Relaxed structures from a DFT study of a free-standing 2.35 nm thick (0001) film of Ru (P63/mmc); 11 atomic layers

They can include metastable forms, forms that only their symmetry keeps from distorting, and reference structures, such as a clean host or a free molecule. Many lattices were held, and may come from another functional.

A film (11 Ru atoms), relaxed in PBEsol:
11
Lattice="2.7086 0 0 1.3543 2.3458 0 0 0 36.3" pbc="T T F"
Ru 1.354 0.782 7.628
Ru 2.709 1.564 9.669
Ru 1.354 0.782 11.784
Ru 2.709 1.564 13.917
Ru 1.354 0.782 16.035
Ru 2.709 1.564 18.15
Ru 1.354 0.782 20.265
Ru 2.709 1.564 22.383
Ru 1.354 0.782 24.516
Ru 2.709 1.564 26.631
Ru 1.354 0.782 28.672

A film (11 Ru atoms), relaxed in r2SCAN:
11
Lattice="2.7086 0 0 1.3543 2.3458 0 0 0 36.3" pbc="T T F"
Ru 1.354 0.782 7.558
Ru 2.709 1.564 9.609
Ru 1.354 0.782 11.743
Ru 2.709 1.564 13.884
Ru 1.354 0.782 16.02
Ru 2.709 1.564 18.15
Ru 1.354 0.782 20.28
Ru 2.709 1.564 22.416
Ru 1.354 0.782 24.557
Ru 2.709 1.564 26.691
Ru 1.354 0.782 28.742
